Relaxed surfaces of CaIr2B2 (Fddd)

Miller indices refer to the conventional cell with roughly a = 5.9 Å, b = 9.3 Å, c = 10.7 Å. A slab's termination, or an adsorbate's site, needn't be the most stable one. Unless it was free, the lattice is the bulk crystal's, which may come from another functional.

A (111) slab (8 B, 4 Ca and 8 Ir atoms), relaxed in r2SCAN:
20
Lattice="5.4963 0 0 -1.6099 5.8849 0 0 0 22.9445" pbc="T T F"
Ca 4.147 1.432 7.573
B 2.774 3.876 7.991
Ir 1.398 2.445 8.176
B 1.699 0.597 8.899
Ir -1.301 4.811 9.096
Ir 1.421 4.96 9.209
B 0.011 3.283 9.496
Ir 0.223 1.407 10.373
B 2.825 5.617 10.565
Ca 2.987 2.59 10.901
Ca 0.233 4.927 12.043
B 0.395 1.9 12.379
Ir 4.606 0.225 12.571
B 3.209 4.235 13.448
Ir 1.799 2.557 13.736
Ir 4.521 2.706 13.849
B 3.13 1.035 14.045
Ir 1.821 5.072 14.769
B 0.446 3.642 14.953
Ca 0.683 0.2 15.371

A (111) slab with S added as an adsorbate (16 B, 8 Ca, 16 Ir and 1 S atoms), relaxed in r2SCAN with the first 20 atoms held:
41
Lattice="3.8864 5.8849 0 -7.1062 5.8849 0 0 0 22.9445" pbc="T T F"
Ca -1.349 1.432 6.323
Ca -2.959 7.317 6.323
B -2.723 3.876 6.741
B -4.332 9.76 6.741
Ir 1.398 2.445 6.926
Ir -0.211 8.33 6.926
B -5.407 6.482 7.649
B 0.089 6.482 7.649
Ir -1.301 4.811 7.846
Ir -2.911 10.696 7.846
Ir -4.075 4.96 7.959
Ir 1.421 4.96 7.959
B 0.011 3.283 8.246
B -1.599 9.167 8.246
Ir 0.223 1.407 9.123
Ir -1.387 7.292 9.123
B -2.671 5.617 9.315
B 2.825 5.617 9.315
Ca -2.509 2.59 9.651
Ca -4.119 8.475 9.651
Ca -5.27 4.923 10.793
Ca 0.229 4.925 10.807
B 0.378 1.906 11.14
B -1.215 7.781 11.125
Ir -2.502 6.106 11.314
Ir 2.982 6.093 11.32
B -2.293 4.235 12.205
B -3.916 10.116 12.205
Ir 0.181 8.444 12.483
Ir -5.32 8.458 12.504
Ir -0.984 2.698 12.589
Ir -2.59 8.588 12.583
B -3.979 6.934 12.786
B 1.524 6.922 12.76
Ir -3.694 5.079 13.5
Ir 1.847 5.112 13.551
B -1.186 9.539 13.692
B 0.405 3.504 13.846
Ca -6.413 6.097 14.143
Ca -0.994 6.111 14.178
S 0.703 4.259 15.482

A (111) slab (16 B, 8 Ca and 16 Ir atoms), relaxed in HSE06+D4 with the first 20 atoms held:
40
Lattice="3.8864 5.8849 0 -7.1062 5.8849 0 0 0 22.9445" pbc="T T F"
Ca -1.349 1.432 6.323
Ca -2.959 7.317 6.323
B -2.723 3.876 6.741
B -4.332 9.76 6.741
Ir 1.398 2.445 6.926
Ir -0.211 8.33 6.926
B -5.407 6.482 7.649
B 0.089 6.482 7.649
Ir -1.301 4.811 7.846
Ir -2.911 10.696 7.846
Ir -4.075 4.96 7.959
Ir 1.421 4.96 7.959
B 0.011 3.283 8.246
B -1.599 9.167 8.246
Ir 0.223 1.407 9.123
Ir -1.387 7.292 9.123
B -2.671 5.617 9.315
B 2.825 5.617 9.315
Ca -2.509 2.59 9.651
Ca -4.119 8.475 9.651
Ca -5.286 4.935 10.747
Ca 0.21 4.935 10.747
B 0.365 1.933 11.099
B -1.245 7.817 11.099
Ir -2.524 6.147 11.29
Ir 2.972 6.147 11.29
B -2.319 4.28 12.153
B -3.929 10.165 12.153
Ir -5.345 8.493 12.436
Ir 0.152 8.493 12.436
Ir -1.021 2.742 12.538
Ir -2.631 8.627 12.538
B -4.036 6.948 12.673
B 1.46 6.948 12.673
Ir -3.723 5.117 13.447
Ir 1.773 5.117 13.447
B 0.385 3.715 13.616
B -1.225 9.599 13.616
Ca -6.452 6.145 14.031
Ca -0.956 6.145 14.031

A (111) slab with S added as an adsorbate (16 B, 8 Ca, 16 Ir and 1 S atoms), relaxed in HSE06+D4 with the first 20 atoms held:
41
Lattice="3.8864 5.8849 0 -7.1062 5.8849 0 0 0 22.9445" pbc="T T F"
Ca -1.349 1.432 6.323
Ca -2.959 7.317 6.323
B -2.723 3.876 6.741
B -4.332 9.76 6.741
Ir 1.398 2.445 6.926
Ir -0.211 8.33 6.926
B -5.407 6.482 7.649
B 0.089 6.482 7.649
Ir -1.301 4.811 7.846
Ir -2.911 10.696 7.846
Ir -4.075 4.96 7.959
Ir 1.421 4.96 7.959
B 0.011 3.283 8.246
B -1.599 9.167 8.246
Ir 0.223 1.407 9.123
Ir -1.387 7.292 9.123
B -2.671 5.617 9.315
B 2.825 5.617 9.315
Ca -2.509 2.59 9.651
Ca -4.119 8.475 9.651
Ca -5.3 4.939 10.754
Ca 0.211 4.944 10.766
B 0.349 1.939 11.107
B -1.243 7.808 11.095
Ir -2.528 6.137 11.28
Ir 2.959 6.132 11.287
B -2.318 4.279 12.165
B -3.94 10.161 12.153
Ir -5.353 8.514 12.447
Ir 0.151 8.49 12.432
Ir -1.024 2.734 12.528
Ir -2.63 8.618 12.516
B -4.036 6.967 12.68
B 1.474 6.952 12.656
Ir -3.742 5.125 13.427
Ir 1.817 5.159 13.491
B -1.247 9.616 13.591
B 0.361 3.575 13.754
Ca -6.437 6.173 14.069
Ca -1.02 6.158 14.069
S 0.668 4.311 15.388
